Relaxed surfaces of PrIn2Bi (P4/mmm)

Miller indices refer to the conventional cell with roughly a = 4.8 Å, c = 5.0 Å. A slab's termination, or an adsorbate's site, needn't be the most stable one. Unless it was free, the lattice is the bulk crystal's, which may come from another functional.

A (111) slab (3 Bi, 6 In and 3 Pr atoms), relaxed in RPBE:
12
Lattice="6.9748 0 0 3.5652 5.9948 0 0 0 21.2325" pbc="T T F"
In 7.02 1.898 7.682
Bi 8.763 4.984 7.688
In 5.22 5.064 7.682
Pr 3.549 2.018 7.991
Bi 1.86 1.058 10.616
In 5.348 1.058 10.616
In 3.643 4.056 10.616
Pr 7.13 4.056 10.616
Pr 0.172 0.098 13.242
Bi 5.497 3.127 13.544
In 3.675 0.218 13.551
In 2.066 3.047 13.551

A (111) slab with H added as an adsorbate (3 Bi, 1 H, 6 In and 3 Pr atoms), relaxed in RPBE with the first 8 atoms held:
13
Lattice="-3.4096 5.9948 0 -6.9748 0 0 0 0 21.2325" pbc="T T F"
In -6.929 1.898 6.432
Bi -5.186 4.984 6.438
In -8.73 5.064 6.432
Pr -3.426 2.018 6.741
Bi -5.114 1.058 9.366
In -1.627 1.058 9.366
Pr -6.819 4.056 9.366
In -3.332 4.056 9.366
Pr -6.95 0.015 12.078
In -3.404 0.072 12.273
In -4.945 2.877 12.255
Bi -8.591 3.116 12.262
H -5.251 5.784 13.441

A (111) slab with H added as an adsorbate (3 Bi, 1 H, 6 In and 3 Pr atoms), relaxed in RPBE with the first 8 atoms held:
13
Lattice="-3.4096 5.9948 0 -6.9748 0 0 0 0 21.2325" pbc="T T F"
In -6.929 1.898 6.432
Bi -5.186 4.984 6.438
In -8.73 5.064 6.432
Pr -3.426 2.018 6.741
Bi -5.114 1.058 9.366
In -1.627 1.058 9.366
Pr -6.819 4.056 9.366
In -3.332 4.056 9.366
Pr -6.777 0.113 12.027
In -3.193 0.058 12.314
Bi -8.53 3.083 12.3
In -4.993 3.223 12.314
H -4.885 1.194 12.964

A (111) slab with H added as an adsorbate (3 Bi, 1 H, 6 In and 3 Pr atoms), relaxed in RPBE with the first 8 atoms held:
13
Lattice="-3.4096 5.9948 0 -6.9748 0 0 0 0 21.2325" pbc="T T F"
In -6.929 1.898 6.432
Bi -5.186 4.984 6.438
In -8.73 5.064 6.432
Pr -3.426 2.018 6.741
Bi -5.114 1.058 9.366
In -1.627 1.058 9.366
Pr -6.819 4.056 9.366
In -3.332 4.056 9.366
Pr -6.85 0.071 12.064
In -3.333 0.194 12.284
In -4.947 3.031 12.284
Bi -8.511 3.093 12.301
H -5.045 5.065 13.197

A (111) slab with OH added as an adsorbate (3 Bi, 1 H, 6 In, 1 O and 3 Pr atoms), relaxed in RPBE with the first 8 atoms held:
14
Lattice="-3.4096 5.9948 0 -6.9748 0 0 0 0 21.2325" pbc="T T F"
In -6.929 1.898 6.432
Bi -5.186 4.984 6.438
In -8.73 5.064 6.432
Pr -3.426 2.018 6.741
Bi -5.114 1.058 9.366
In -1.627 1.058 9.366
Pr -6.819 4.056 9.366
In -3.332 4.056 9.366
Pr -0.052 0.008 12.184
In -5.019 2.816 12.192
Bi -8.695 3.087 12.203
In -6.898 5.994 12.288
O -5.008 5.792 13.9
H -1.736 0.409 14.642

A (111) slab with OH added as an adsorbate (3 Bi, 1 H, 6 In, 1 O and 3 Pr atoms), relaxed in RPBE with the first 8 atoms held:
14
Lattice="-3.4096 5.9948 0 -6.9748 0 0 0 0 21.2325" pbc="T T F"
In -6.929 1.898 6.432
Bi -5.186 4.984 6.438
In -8.73 5.064 6.432
Pr -3.426 2.018 6.741
Bi -5.114 1.058 9.366
In -1.627 1.058 9.366
Pr -6.819 4.056 9.366
In -3.332 4.056 9.366
In -3.472 0.172 12.196
In -5.037 2.923 12.196
Bi -8.66 3.009 12.158
Pr -6.954 0.012 12.386
O -3.733 5.813 14.49
H -3.943 5.695 15.424

A (111) slab (3 Bi, 6 In and 3 Pr atoms), relaxed in RPBE with the first 8 atoms held:
12
Lattice="-3.4096 5.9948 0 -6.9748 0 0 0 0 21.2325" pbc="T T F"
In -6.929 1.898 6.432
Bi -5.186 4.984 6.438
In -8.73 5.064 6.432
Pr -3.426 2.018 6.741
Bi -5.114 1.058 9.366
In -1.627 1.058 9.366
Pr -6.819 4.056 9.366
In -3.332 4.056 9.366
Pr -6.832 0.081 11.99
In -3.35 0.184 12.273
In -4.964 3.021 12.273
Bi -8.547 3.073 12.293
